Relaxed structures from a DFT study of Fe on Al's site in GaAl7N8 (Cm)

They can include metastable forms and reference structures, such as a clean host or a free molecule. Learned potentials proposed many of the starting structures, and made any amorphous part.

A periodic cell (Al27FeGa4N32, atomic moments summing to 4.6 μB), relaxed in r2SCAN:
64
Lattice="-5.0094 -6.2314 -5.3961 5.0094 -6.2314 5.3961 -5.0098 -6.2314 5.3975" pbc="T T T"
Al -5.008 -7.789 -2.695
N -4.382 -9.345 -1.842
Al -2.487 -9.347 -1.803
N -4.418 -6.231 -1.797
Al -2.514 -6.239 -1.791
Al -2.489 -3.105 -1.785
N -6.948 -9.289 -0.033
Ga -5.003 -9.343 -0.003
N -1.909 -9.344 -0.001
Al -0.003 -9.335 -0.004
Al -5.002 -6.23 0.007
N -1.957 -6.234 0.01
Ga -0.005 -6.229 0.001
N -1.9 -3.11 0.015
Fe -7.511 -10.91 0.909
N -4.399 -10.935 0.924
Al -2.499 -10.901 0.906
N 0.546 -10.873 0.922
N -4.395 -7.756 0.925
Al -2.503 -7.794 0.906
N 0.614 -7.819 0.922
Al -2.501 -4.669 0.907
N 0.613 -4.642 0.924
N 0.615 -1.587 0.922
N -6.907 -14.015 2.703
Al -5.006 -14.015 2.702
N -1.896 -14.017 2.697
Al -4.993 -10.907 2.711
N -1.906 -10.9 2.707
Al -0.008 -10.903 2.716
Al -5.007 -7.787 2.703
N -1.896 -7.801 2.695
Al 0.002 -7.792 2.701
N -1.899 -4.669 2.703
Al 0.002 -4.67 2.702
N -6.885 -10.907 2.774
N -4.42 -15.577 3.595
Al -2.516 -15.572 3.579
N -4.38 -12.466 3.564
Al -2.486 -12.463 3.6
N -4.415 -9.341 3.601
Al -2.513 -9.345 3.597
N 0.625 -9.347 3.562
N -4.383 -6.231 3.559
Al -2.487 -6.238 3.583
N 0.596 -6.231 3.59
Al 2.498 -6.229 3.59
N -1.899 -12.453 5.402
N -1.955 -9.355 5.397
Al -5.003 -9.348 5.402
Ga -0.004 -9.347 5.399
N -1.878 -6.292 5.365
Al 0.02 -6.237 5.395
N 3.045 -6.232 5.392
Ga 4.997 -6.242 5.388
Al -2.505 -14.001 6.307
Al -2.504 -10.908 6.305
N 0.615 -10.935 6.322
Al -2.502 -7.799 6.305
N 0.617 -7.761 6.322
Al 2.508 -7.79 6.304
N -1.898 -14.016 8.1
N -1.897 -10.908 8.099
Al 0.002 -10.907 8.099

A periodic cell (Al27FeGa4N32, charge +2, atomic moments summing to 1 μB), relaxed in r2SCAN:
64
Lattice="-5.0094 -6.2314 -5.3961 5.0094 -6.2314 5.3961 -5.0098 -6.2314 5.3975" pbc="T T T"
Al -5.023 -7.798 -2.687
Al -2.487 -9.358 -1.793
N -4.398 -9.348 -1.822
Al -2.544 -6.283 -1.792
N -4.425 -6.237 -1.801
Al -4.943 -12.45 0.007
N -1.936 -12.457 0.01
N -7.011 -9.403 0.038
Ga -4.963 -9.356 0.009
N -1.885 -9.349 0.015
Al -5.009 -6.232 0.007
N -1.959 -6.229 -0.015
Ga -0.006 -6.218 -0.005
N -1.904 -3.126 -0.014
N -6.925 -12.405 0.062
Fe -7.504 -10.9 0.903
N -4.374 -10.93 0.921
Al -2.484 -10.9 0.913
N 0.709 -10.87 0.919
N -4.404 -7.766 0.919
Al -2.497 -7.787 0.913
N 0.608 -7.813 0.927
Al -2.512 -4.673 0.894
N 0.614 -4.643 0.923
N 0.599 -1.592 0.928
N -6.923 -10.925 2.621
N -6.91 -14.025 2.708
Al -5.009 -14.014 2.698
N -1.91 -14.035 2.713
Al -4.95 -10.9 2.69
N -1.874 -10.899 2.699
Al -5.005 -7.788 2.702
N -1.902 -7.779 2.719
Al -0.004 -7.784 2.711
N -1.897 -4.672 2.692
Al 0.005 -4.673 2.698
Al 0.014 -10.897 2.754
Al -2.538 -15.599 3.541
N -4.421 -15.578 3.593
N -4.394 -12.456 3.553
Al -2.49 -12.464 3.595
N -4.422 -9.35 3.593
Al -2.509 -9.342 3.594
N 0.629 -9.338 3.563
Al 2.503 -9.304 3.601
N -4.382 -6.228 3.556
Al -2.506 -6.211 3.563
N 0.589 -6.228 3.604
Al 2.501 -6.219 3.598
Al -5.006 -15.53 5.372
N -1.907 -12.476 5.397
Al -5.006 -9.36 5.396
N -1.958 -9.333 5.394
Ga -0.006 -9.346 5.403
Ga -5.011 -6.274 5.366
Al -2.528 -13.975 6.348
Al -2.507 -10.907 6.304
N 0.606 -10.936 6.317
Al -2.535 -7.823 6.342
N 0.61 -7.752 6.316
Al 2.51 -7.799 6.301
N -1.894 -14.009 8.107
N -1.905 -10.907 8.099
Al -0.011 -10.907 8.091

A periodic cell (Al27FeGa4N32, charge +2, atomic moments summing to 2.8 μB), relaxed in r2SCAN:
64
Lattice="-5.0094 -6.2314 -5.3961 5.0094 -6.2314 5.3961 -5.0098 -6.2314 5.3975" pbc="T T T"
Al -5.018 -7.794 -2.687
Al -2.481 -9.356 -1.8
N -4.388 -9.348 -1.832
Al -2.536 -6.271 -1.775
N -4.421 -6.241 -1.791
N -1.94 -12.452 0.006
N -6.934 -12.409 -0.009
Al -4.95 -12.446 -0.002
N -6.987 -9.405 -0.011
Ga -4.954 -9.358 -0.003
N -1.879 -9.356 0.01
Al -5.007 -6.235 0.011
N -1.958 -6.235 0.002
Ga -0.007 -6.221 -0.001
N -1.903 -3.11 0.008
Al 0.003 -3.126 0.003
Fe -7.494 -10.906 0.921
N -4.386 -10.932 0.929
Al -2.489 -10.899 0.916
N 0.701 -10.878 0.939
N -4.404 -7.772 0.92
Al -2.495 -7.795 0.909
N 0.612 -7.818 0.927
Al -2.509 -4.67 0.892
N 0.616 -4.643 0.92
N 0.608 -1.587 0.928
N -6.908 -14.015 2.709
Al -5.01 -14.009 2.699
N -1.907 -14.029 2.71
N -6.946 -10.907 2.705
Al -4.973 -10.903 2.704
N -1.874 -10.9 2.701
Al -5.011 -7.795 2.701
N -1.904 -7.788 2.709
Al -0.005 -7.787 2.708
N -1.894 -4.669 2.683
Al 0.006 -4.671 2.692
Al 0.015 -10.903 2.77
Al -2.533 -15.596 3.533
Al -2.508 -6.214 3.537
N -4.419 -15.578 3.586
N -4.394 -12.456 3.558
Al -2.49 -12.464 3.596
N -4.425 -9.351 3.596
Al -2.511 -9.343 3.593
N 0.623 -9.336 3.568
Al 2.5 -9.306 3.628
N -4.389 -6.228 3.552
N 0.589 -6.228 3.6
Al 2.5 -6.219 3.59
Al -4.997 -15.53 5.367
N -1.905 -12.48 5.398
N -1.958 -9.33 5.395
Ga -0.006 -9.344 5.405
Ga -5.017 -6.285 5.361
Al -2.525 -13.991 6.341
Al -2.508 -10.908 6.303
N 0.607 -10.936 6.315
Al -2.527 -7.811 6.34
Al 2.508 -7.789 6.307
N 0.603 -7.745 6.314
N -1.899 -14.016 8.106
N -1.903 -10.907 8.094
Al -0.011 -10.905 8.086

A periodic cell (Al27FeGa4N32, charge -1, atomic moments summing to 3.7 μB), relaxed in r2SCAN:
64
Lattice="-5.0094 -6.2314 -5.3961 5.0094 -6.2314 5.3961 -5.0098 -6.2314 5.3975" pbc="T T T"
Al -4.991 -7.784 -2.679
N -4.38 -9.362 -1.845
Al -2.487 -9.345 -1.809
Al -2.506 -6.24 -1.8
Al -2.473 -3.108 -1.793
N -4.361 -6.338 -1.715
N -6.964 -9.341 -0.005
Ga -5.017 -9.341 -0.011
N -1.905 -9.345 -0.007
Al -5 -6.248 0.014
N -1.945 -6.231 0.013
Ga -0.001 -6.234 0.007
N -1.889 -3.114 0.021
Al 0.011 -3.112 0.012
N 0.635 -10.871 0.792
Al -7.525 -10.91 0.901
N -4.428 -10.934 0.903
Al -2.533 -10.902 0.888
N -4.39 -7.777 0.941
Al -2.501 -7.797 0.908
N 0.615 -7.82 0.928
Al -2.503 -4.67 0.906
N 0.619 -4.643 0.925
N 0.617 -1.587 0.927
N -6.894 -14.025 2.692
Al -5.003 -14.011 2.702
N -1.887 -14.024 2.702
N -6.901 -10.909 2.701
Al -4.991 -10.908 2.703
N -2.057 -10.9 2.672
Fe -0.011 -10.906 2.707
Al -5.005 -7.793 2.706
N -1.891 -7.794 2.701
Al 0.013 -7.801 2.717
N -1.899 -4.669 2.703
Al 0.002 -4.672 2.701
N -4.379 -6.238 3.538
N -4.414 -15.571 3.575
Al -2.512 -15.572 3.591
N -4.396 -12.47 3.575
Al -2.49 -12.454 3.583
Al -2.519 -9.355 3.581
N -4.433 -9.339 3.612
N 0.686 -9.25 3.637
Al -2.487 -6.236 3.594
N 0.594 -6.218 3.589
Al 2.497 -6.233 3.585
Al -5.003 -15.572 5.383
N -1.905 -12.463 5.396
N -1.961 -9.347 5.391
Ga -0.002 -9.333 5.4
Ga -5.008 -6.233 5.385
N -1.898 -6.237 5.393
Al 0.004 -6.235 5.391
N 3.051 -6.232 5.384
Al -2.501 -14.017 6.3
Al -2.497 -10.908 6.296
N 0.614 -10.935 6.317
Al -2.499 -7.786 6.3
Al 2.51 -7.785 6.306
N 0.621 -7.74 6.334
N -1.887 -14.009 8.089
N -1.893 -10.909 8.093
Al 0.008 -10.907 8.094

A periodic cell (Al27FeGa4N32, charge +1), relaxed in r2SCAN:
64
Lattice="-5.0094 -6.2314 -5.3961 5.0094 -6.2314 5.3961 -5.0098 -6.2314 5.3975" pbc="T T T"
Al -5.027 -7.816 -2.715
Al -2.491 -9.351 -1.799
N -4.388 -9.344 -1.83
N -4.432 -6.205 -1.818
Al -2.485 -6.23 -1.806
Al -2.461 -3.131 -1.803
N -6.919 -12.465 0.012
N -6.976 -9.358 0.006
Ga -5.017 -9.352 0.006
N -1.906 -9.349 0.006
Al -0.013 -9.323 0.004
N -1.964 -6.235 -0.005
Ga -0.005 -6.23 -0.005
N -1.908 -3.122 -0.001
Ga -0.024 -0.035 -0.004
Al -7.487 -10.915 0.921
N -4.387 -10.942 0.926
Al -2.499 -10.907 0.882
N -4.403 -7.756 0.917
Al -2.511 -7.794 0.903
N 0.61 -7.818 0.921
Al -2.503 -4.675 0.91
N 0.606 -4.649 0.925
N 0.61 -1.599 0.921
N 0.595 -10.882 0.966
N -6.911 -14.019 2.707
Al -5.006 -14.027 2.705
N -1.905 -14.038 2.701
N -6.896 -10.916 2.705
Al -4.999 -10.914 2.702
N -1.861 -10.907 2.704
Fe 0.005 -10.907 2.705
Al -5.007 -7.792 2.704
N -1.907 -7.793 2.7
Al -0.02 -7.778 2.68
N -1.901 -4.675 2.704
Al -0.003 -4.677 2.704
N 0.608 -9.386 3.541
N -4.423 -15.59 3.61
Al -2.518 -15.593 3.598
N -4.373 -12.466 3.555
Al -2.483 -12.493 3.611
N -4.409 -9.356 3.593
Al -2.511 -9.328 3.607
N -4.388 -6.233 3.572
Al -2.49 -6.229 3.602
N 0.588 -6.247 3.601
Al 2.493 -6.24 3.592
N -1.906 -12.469 5.406
Al -0.013 -12.454 5.426
Al -5.005 -9.36 5.398
N -1.964 -9.353 5.402
Ga -0.025 -9.363 5.422
Al 0.003 -6.239 5.402
N 3.047 -6.242 5.397
Al -2.506 -14.025 6.307
Al -2.514 -10.915 6.31
N 0.61 -10.938 6.328
Al -2.506 -7.79 6.307
N 0.606 -7.772 6.313
Al 2.498 -7.804 6.3
N -1.904 -14.028 8.103
N -1.907 -10.915 8.103
Al -0.008 -10.913 8.108

A periodic cell (Al27FeGa4N32, charge +1, atomic moments summing to 1.9 μB), relaxed in r2SCAN:
64
Lattice="-5.0094 -6.2314 -5.3961 5.0094 -6.2314 5.3961 -5.0098 -6.2314 5.3975" pbc="T T T"
Al -5.027 -7.833 -2.707
N -4.382 -9.358 -1.832
Al -2.487 -9.348 -1.805
N -4.438 -6.267 -1.791
Al -2.491 -6.233 -1.804
Al -2.468 -3.123 -1.811
N -6.916 -12.452 0.007
Al -5.001 -12.461 0
N -6.965 -9.345 0
Ga -5.009 -9.349 0.001
N -1.9 -9.338 0.002
Al -5.015 -6.238 0.031
N -1.956 -6.229 -0.007
N -1.912 -3.116 -0.01
Al -7.479 -10.896 0.913
N -4.375 -10.937 0.928
Al -2.484 -10.895 0.879
N 0.613 -10.843 0.94
N -4.401 -7.764 0.931
Al -2.511 -7.785 0.898
N 0.614 -7.804 0.904
Al -2.503 -4.672 0.904
N 0.61 -4.639 0.918
N 0.612 -1.588 0.921
N -6.907 -14.014 2.703
Al -5.001 -14.019 2.694
N -1.905 -14.036 2.697
N -6.901 -10.912 2.704
Al -4.999 -10.911 2.699
N -1.847 -10.908 2.717
Fe 0.035 -10.918 2.718
Al -5.008 -7.787 2.709
N -1.906 -7.786 2.696
Al -0.018 -7.752 2.658
N -1.898 -4.671 2.697
Al 0 -4.675 2.697
N -4.361 -12.461 3.545
N 0.595 -9.338 3.515
N -4.419 -15.578 3.596
Al -2.516 -15.588 3.592
Al -2.468 -12.492 3.617
N -4.407 -9.353 3.592
Al -2.51 -9.316 3.61
N -4.387 -6.226 3.573
Al -2.49 -6.221 3.599
N 0.591 -6.237 3.595
Al 2.496 -6.23 3.59
Al -5.014 -15.543 5.386
N -1.899 -12.466 5.411
Ga -5.008 -12.448 5.379
Ga -0.017 -9.363 5.413
Al -5.004 -9.349 5.397
N -1.957 -9.344 5.399
N 3.053 -6.232 5.397
Ga 4.993 -6.245 5.399
Al -2.504 -14.017 6.304
Al -2.508 -10.909 6.305
N 0.612 -10.94 6.319
Al -2.502 -7.779 6.305
N 0.61 -7.765 6.301
Al 2.503 -7.796 6.297
N -1.905 -14.023 8.103
N -1.9 -10.91 8.097
Al -0.002 -10.905 8.103

A periodic cell (Al27FeGa4N32, charge +1, atomic moments summing to 3.7 μB), relaxed in r2SCAN:
64
Lattice="-5.0094 -6.2314 -5.3961 5.0094 -6.2314 5.3961 -5.0098 -6.2314 5.3975" pbc="T T T"
Al -5.028 -7.814 -2.705
N -4.386 -9.346 -1.835
Al -2.492 -9.344 -1.807
N -4.436 -6.245 -1.763
Al -2.489 -6.222 -1.795
Al -2.446 -3.108 -1.796
N -6.924 -12.453 0.01
N -6.971 -9.345 -0.002
Ga -5.014 -9.344 -0.001
N -1.905 -9.343 -0.003
N -1.955 -6.23 0.001
Ga 0 -6.221 -0.001
N -1.891 -3.116 0.005
Al -7.488 -10.894 0.913
N -4.397 -10.936 0.92
Al -2.512 -10.905 0.858
N 0.589 -10.846 0.901
N -4.392 -7.763 0.928
Al -2.502 -7.792 0.903
N 0.618 -7.813 0.914
Al -2.496 -4.669 0.91
N 0.617 -4.64 0.923
N 0.614 -1.58 0.925
N -6.918 -14.007 2.703
Al -5.011 -14.016 2.697
N -1.905 -14.035 2.696
N -6.906 -10.907 2.704
Al -5.003 -10.911 2.698
N -1.898 -10.941 2.673
Fe 0.004 -10.914 2.696
Al -4.995 -7.79 2.705
N -1.887 -7.797 2.699
Al 0.007 -7.776 2.681
N -1.897 -4.673 2.702
Al 0 -4.671 2.699
N -4.421 -15.573 3.59
Al -2.516 -15.588 3.59
N -4.381 -12.462 3.557
Al -2.494 -12.505 3.611
N -4.4 -9.357 3.594
Al -2.503 -9.324 3.603
N 0.661 -9.337 3.563
N -4.38 -6.228 3.564
Al -2.482 -6.228 3.596
N 0.593 -6.233 3.596
Al 2.498 -6.234 3.582
Al -5.02 -15.537 5.373
N -1.902 -12.463 5.402
Al -0.006 -12.465 5.442
N -1.949 -9.35 5.393
Ga -0.002 -9.356 5.416
Al -4.994 -9.35 5.403
Ga 4.985 -6.254 5.38
Al 0 -6.231 5.394
N 3.049 -6.238 5.387
Al -2.499 -14.017 6.305
Al -2.504 -10.91 6.305
N 0.618 -10.936 6.325
Al -2.502 -7.783 6.301
N 0.608 -7.756 6.313
Al 2.501 -7.798 6.295
N -1.886 -14.016 8.096
N -1.899 -10.907 8.098
Al 0 -10.903 8.103

A periodic cell (Al27FeGa4N32, charge +3, atomic moments summing to 1.8 μB), relaxed in r2SCAN:
64
Lattice="-5.0094 -6.2314 -5.3961 5.0094 -6.2314 5.3961 -5.0098 -6.2314 5.3975" pbc="T T T"
Al -5.041 -7.844 -2.744
N -4.444 -6.148 -1.856
Al -7.525 -9.365 -1.8
N -4.386 -9.329 -1.828
Al -2.488 -9.345 -1.809
Al -2.427 -6.221 -1.815
Al -2.405 -3.127 -1.807
N -6.922 -12.457 0.011
N -6.983 -9.357 0.009
Ga -5.016 -9.345 0.002
N -1.901 -9.338 0.003
Al -0.026 -9.276 -0.018
N -1.968 -6.229 -0.015
N -1.91 -3.118 -0.008
Ga -0.04 -0.076 -0.032
Al -2.505 -10.898 0.825
Al -7.429 -10.912 0.924
N -4.376 -10.936 0.924
Al -2.514 -7.783 0.896
N 0.617 -7.809 0.917
N -4.405 -7.75 0.908
Al -2.493 -4.67 0.913
N 0.605 -4.644 0.922
N 0.617 -1.593 0.914
N 0.577 -10.876 1.032
N -6.911 -14.01 2.701
Al -5.001 -14.024 2.7
N -1.903 -14.034 2.695
N -6.878 -10.908 2.702
Al -4.982 -10.907 2.697
N -1.784 -10.901 2.696
Fe 0.007 -10.9 2.702
Al -5.002 -7.784 2.697
N -1.904 -7.783 2.694
Al -0.032 -7.735 2.652
N -1.894 -4.669 2.702
Al -0.002 -4.67 2.701
N -4.359 -12.458 3.547
N 0.588 -9.431 3.508
N -4.42 -15.585 3.613
Al -2.488 -12.532 3.633
N -4.396 -9.352 3.585
Al -2.516 -9.277 3.626
N -4.386 -6.222 3.575
Al -2.487 -6.212 3.6
N 0.591 -6.247 3.602
Al 2.494 -6.232 3.583
N -1.899 -12.461 5.403
Ga -5.011 -12.445 5.386
Al -5.001 -9.364 5.391
N -1.958 -9.351 5.398
Al 0.005 -6.236 5.398
N 3.053 -6.237 5.396
Al -0.023 -12.441 5.461
Ga -0.04 -9.367 5.469
Al -2.501 -14.021 6.307
Al -2.518 -10.911 6.313
N 0.62 -10.932 6.328
Al -2.5 -7.781 6.305
N 0.608 -7.772 6.302
Al 2.498 -7.803 6.293
N -1.905 -14.025 8.101
N -1.906 -10.909 8.1
Al -0.01 -10.904 8.111

A periodic cell (Al27FeGa4N32, charge -3, atomic moments summing to 2.2 μB), relaxed in r2SCAN:
64
Lattice="-5.0094 -6.2314 -5.3961 5.0094 -6.2314 5.3961 -5.0098 -6.2314 5.3975" pbc="T T T"
Al -5.013 -7.719 -2.71
N -4.397 -9.349 -1.886
Al -2.512 -9.325 -1.835
Al -2.536 -6.213 -1.803
Al -2.505 -3.138 -1.805
N -4.364 -6.333 -1.711
N -1.967 -9.296 -0.054
N -6.87 -9.313 -0.02
Ga -4.938 -9.323 -0.024
Al -4.988 -6.231 -0.004
N -1.948 -6.217 0.019
Ga -0.007 -6.236 0.007
N -1.896 -3.13 0.023
Al 0.003 -3.108 0.012
Al -0.031 -9.389 0.115
Ga -0.061 -12.391 0.198
Al -7.338 -10.906 0.897
N -4.375 -10.931 0.893
Al -2.398 -10.905 0.93
Al -2.515 -7.781 0.909
N 0.631 -7.796 0.914
Al -2.516 -4.671 0.921
N 0.614 -4.642 0.917
N 0.646 -1.621 0.918
N -4.393 -7.748 0.967
Fe -0.281 -10.906 2.218
N -6.901 -14.003 2.688
Al -5.016 -14.03 2.717
N -1.92 -14.04 2.707
N -6.822 -10.912 2.72
Al -4.913 -10.909 2.705
Al -0.013 -7.867 2.687
Al -5.015 -7.77 2.737
N -1.925 -7.778 2.712
N -1.919 -4.669 2.717
Al -0.015 -4.674 2.693
N -2.174 -10.899 2.79
N 0.574 -6.233 3.544
N -4.441 -15.568 3.619
Al -2.535 -15.58 3.623
N -4.4 -12.494 3.584
Al -2.498 -12.481 3.62
N -4.439 -9.32 3.624
Al -2.531 -9.329 3.619
N 0.672 -9.276 3.622
Al 2.468 -6.254 3.555
N -4.413 -6.234 3.61
Al -2.518 -6.226 3.633
N 2.949 -6.282 5.335
N -1.896 -12.47 5.422
Ga 0.011 -9.364 5.369
N -1.949 -9.343 5.414
N -1.812 -6.262 5.385
Al 0.082 -6.249 5.375
N -4.087 -17.061 6.09
Al -2.491 -14.038 6.299
Al -2.5 -10.907 6.294
Al -2.483 -7.771 6.298
N 0.611 -7.773 6.349
Al 2.488 -7.803 6.303
N 0.606 -10.94 6.356
N -1.893 -14.031 8.083
N -1.908 -10.909 8.091
Al -0.001 -10.912 8.147

A periodic cell (Al27FeGa4N32, charge -2, atomic moments summing to 2.7 μB), relaxed in r2SCAN:
64
Lattice="-5.0094 -6.2314 -5.3961 5.0094 -6.2314 5.3961 -5.0098 -6.2314 5.3975" pbc="T T T"
Al -4.994 -7.771 -2.683
N -4.378 -9.368 -1.856
Al -2.488 -9.339 -1.81
Al -2.514 -6.227 -1.801
Al -2.482 -3.123 -1.799
N -4.34 -6.38 -1.707
Ga 0.009 -12.441 0.011
N -6.95 -9.333 -0.008
Ga -5.007 -9.336 -0.019
N -1.903 -9.341 -0.012
Al -4.989 -6.24 -0.01
N -1.94 -6.229 0.019
Ga -0.001 -6.237 0.006
N -1.888 -3.116 0.025
Al 0.008 -3.106 0.013
N 0.686 -10.871 0.772
Al -7.504 -10.908 0.91
N -4.422 -10.933 0.88
Al -2.511 -10.898 0.907
N -4.389 -7.774 0.945
Al -2.502 -7.797 0.909
N 0.617 -7.821 0.921
Al -2.505 -4.67 0.905
N 0.623 -4.641 0.92
N 0.62 -1.587 0.924
N -6.893 -14.022 2.692
Al -5.005 -14.015 2.7
N -1.895 -14.031 2.702
N -6.862 -10.91 2.703
Al -4.936 -10.908 2.701
N -2.211 -10.892 2.697
Fe -0.15 -10.926 2.694
Al -5.009 -7.787 2.707
N -1.895 -7.785 2.704
Al 0.012 -7.814 2.71
N -1.898 -4.668 2.703
Al 0.003 -4.674 2.695
N -4.38 -6.238 3.538
N -4.415 -15.57 3.576
Al -2.514 -15.574 3.595
N -4.401 -12.491 3.584
Al -2.481 -12.451 3.59
N -4.444 -9.318 3.623
Al -2.521 -9.347 3.591
N 0.697 -9.229 3.628
Al -2.491 -6.232 3.598
N 0.595 -6.216 3.581
Al 2.496 -6.237 3.586
Al -4.995 -15.594 5.402
N -1.899 -12.466 5.408
N -1.955 -9.342 5.401
Ga 0.011 -9.346 5.366
N -1.886 -6.245 5.391
Al 0.012 -6.238 5.385
N 3.052 -6.232 5.382
Al -2.5 -14.019 6.303
Al -2.493 -10.907 6.293
N 0.615 -10.935 6.324
Al -2.497 -7.783 6.303
Al 2.507 -7.784 6.305
N 0.621 -7.743 6.333
N -1.886 -14.01 8.089
N -1.892 -10.909 8.095
Al 0.01 -10.907 8.099

A periodic cell (Al27FeGa4N32, atomic moments summing to 4.6 μB), relaxed in r2SCAN:
64
Lattice="-5.0094 -6.2314 -5.3961 5.0094 -6.2314 5.3961 -5.0098 -6.2314 5.3975" pbc="T T T"
Al -5.007 -7.805 -2.697
N -4.38 -9.356 -1.839
Al -2.486 -9.347 -1.805
N -4.393 -6.292 -1.765
Al -2.499 -6.237 -1.8
Al -2.471 -3.11 -1.796
N -6.963 -9.343 -0.004
Ga -5.012 -9.346 -0.005
N -1.9 -9.347 0
Al -5.003 -6.239 0.016
N -1.953 -6.232 0.004
Ga -0.003 -6.23 0.002
N -1.897 -3.114 0.01
Al -7.496 -10.909 0.9
N -4.405 -10.935 0.917
Al -2.514 -10.901 0.892
N 0.636 -10.875 0.854
N -4.393 -7.767 0.928
Al -2.502 -7.795 0.905
N 0.615 -7.82 0.922
Al -2.501 -4.67 0.905
N 0.616 -4.643 0.922
N 0.615 -1.588 0.921
N -6.903 -14.019 2.698
Al -5.006 -14.015 2.7
N -1.896 -14.025 2.701
N -6.907 -10.909 2.703
Al -5.002 -10.907 2.702
N -1.968 -10.9 2.699
Fe 0.003 -10.904 2.702
Al -5.006 -7.789 2.701
N -1.897 -7.793 2.701
Al 0.002 -7.778 2.698
N -1.898 -4.669 2.701
Al 0.002 -4.671 2.699
N -4.381 -6.234 3.549
N -4.416 -15.575 3.585
Al -2.512 -15.579 3.591
N -4.391 -12.465 3.565
Al -2.497 -12.472 3.601
N -4.427 -9.344 3.602
Al -2.524 -9.336 3.597
N 0.65 -9.289 3.593
Al -2.486 -6.23 3.594
N 0.594 -6.223 3.593
Al 2.497 -6.23 3.588
Al -5.004 -15.568 5.386
N -1.901 -12.463 5.399
Al -5.002 -9.348 5.404
N -1.958 -9.346 5.394
Ga -0.006 -9.342 5.409
Ga -5.015 -6.242 5.382
N -1.898 -6.235 5.396
Al 0.008 -6.232 5.394
N 3.053 -6.23 5.391
Al -2.501 -14.018 6.302
Al -2.501 -10.909 6.301
N 0.614 -10.936 6.317
Al -2.501 -7.785 6.302
N 0.616 -7.751 6.323
Al 2.507 -7.79 6.301
N -1.894 -14.013 8.095
N -1.895 -10.908 8.096
Al 0.005 -10.907 8.097

A periodic cell (Al27FeGa4N32, charge +2, atomic moments summing to 0.9 μB), relaxed in r2SCAN:
64
Lattice="-5.0094 -6.2314 -5.3961 5.0094 -6.2314 5.3961 -5.0098 -6.2314 5.3975" pbc="T T T"
Al -5.033 -7.835 -2.74
Al -7.526 -9.366 -1.803
Al -2.491 -9.35 -1.808
N -4.388 -9.339 -1.834
N -4.463 -6.181 -1.838
Al -2.467 -6.225 -1.819
Al -2.427 -3.134 -1.809
N -6.98 -9.362 0.004
Ga -5.017 -9.353 0
N -1.908 -9.347 0.001
Al -0.025 -9.301 -0.015
N -1.973 -6.236 -0.019
N -1.905 -3.124 -0.008
Ga -0.028 -0.052 -0.017
Al -7.457 -10.92 0.917
N -4.376 -10.943 0.92
Al -2.495 -10.911 0.851
N -4.408 -7.755 0.909
Al -2.518 -7.791 0.895
N 0.61 -7.815 0.913
Al -2.498 -4.676 0.906
N 0.605 -4.652 0.918
N 0.616 -1.598 0.908
N 0.594 -10.862 1.001
N -6.915 -14.014 2.701
Al -5.005 -14.029 2.693
N -1.903 -14.039 2.692
N -6.885 -10.916 2.698
Al -4.989 -10.913 2.693
N -1.813 -10.915 2.698
Fe 0.011 -10.908 2.701
Al -5.003 -7.789 2.7
N -1.909 -7.794 2.692
Al -0.031 -7.757 2.659
N -1.899 -4.675 2.697
Al -0.003 -4.676 2.698
N -4.367 -12.466 3.544
N 0.609 -9.41 3.498
N -4.422 -15.587 3.605
Al -2.489 -12.519 3.618
N -4.398 -9.358 3.582
Al -2.507 -9.312 3.613
N -4.387 -6.225 3.574
Al -2.488 -6.224 3.595
N 0.591 -6.25 3.594
Al 2.495 -6.241 3.582
Ga -5.018 -12.455 5.382
N -1.906 -12.468 5.401
Al -0.021 -12.447 5.446
Al -4.999 -9.366 5.388
N -1.956 -9.353 5.396
Ga -0.029 -9.369 5.431
N -1.907 -6.233 5.4
Al 0.006 -6.24 5.393
N 3.055 -6.243 5.389
Al -2.506 -14.027 6.302
Al -2.516 -10.914 6.306
N 0.615 -10.933 6.323
Al -2.501 -7.787 6.3
N 0.609 -7.778 6.297
Al 2.501 -7.807 6.289
N -1.903 -14.031 8.096
N -1.908 -10.915 8.096
Al -0.01 -10.908 8.105

A periodic cell (Al27FeGa4N32, charge +2, atomic moments summing to 2.8 μB), relaxed in r2SCAN:
64
Lattice="-5.0094 -6.2314 -5.3961 5.0094 -6.2314 5.3961 -5.0098 -6.2314 5.3975" pbc="T T T"
Al -5.035 -7.841 -2.71
Al -7.53 -9.369 -1.801
N -4.389 -9.353 -1.825
Al -2.494 -9.353 -1.804
N -4.462 -6.23 -1.786
Al -2.474 -6.233 -1.803
Al -2.434 -3.131 -1.808
N -6.925 -12.457 0.014
N -6.977 -9.354 0.007
Ga -5.016 -9.351 0.007
N -1.907 -9.343 0.005
Al -0.019 -9.289 -0.021
N -1.968 -6.234 -0.008
N -1.915 -3.123 -0.006
Ga -0.031 -0.047 -0.005
Al -2.498 -10.905 0.849
Al -7.466 -10.904 0.919
N -4.379 -10.943 0.931
N -4.406 -7.767 0.933
Al -2.517 -7.791 0.902
N 0.61 -7.805 0.91
Al -2.503 -4.676 0.912
N 0.602 -4.645 0.925
N 0.61 -1.593 0.928
N 0.589 -10.832 0.964
N -6.915 -14.015 2.707
Al -5.005 -14.026 2.696
N -1.906 -14.046 2.699
N -6.897 -10.919 2.705
Al -4.996 -10.917 2.703
N -1.827 -10.929 2.714
Fe 0.016 -10.925 2.706
Al -5.006 -7.793 2.713
N -1.906 -7.793 2.699
Al -0.025 -7.754 2.656
N -1.9 -4.678 2.703
Al -0.004 -4.679 2.705
N -4.363 -12.466 3.548
N 0.601 -9.383 3.503
N -4.424 -15.581 3.601
Al -2.481 -12.527 3.632
N -4.402 -9.361 3.595
Al -2.513 -9.304 3.623
N 0.588 -6.25 3.6
N -4.39 -6.226 3.581
Al -2.491 -6.224 3.602
Al 2.493 -6.237 3.587
N -1.907 -12.472 5.415
Ga -5.014 -12.448 5.384
Al -5.005 -9.359 5.401
N -1.961 -9.354 5.403
Ga -0.033 -9.375 5.438
Al 0.001 -6.238 5.397
N 3.051 -6.242 5.397
Al -0.021 -12.471 5.457
Al -2.509 -14.024 6.311
Al -2.518 -10.918 6.314
N 0.611 -10.943 6.326
Al -2.505 -7.785 6.31
N 0.604 -7.775 6.298
Al 2.498 -7.806 6.3
N -1.905 -14.03 8.106
N -1.906 -10.914 8.102
Al -0.01 -10.906 8.11
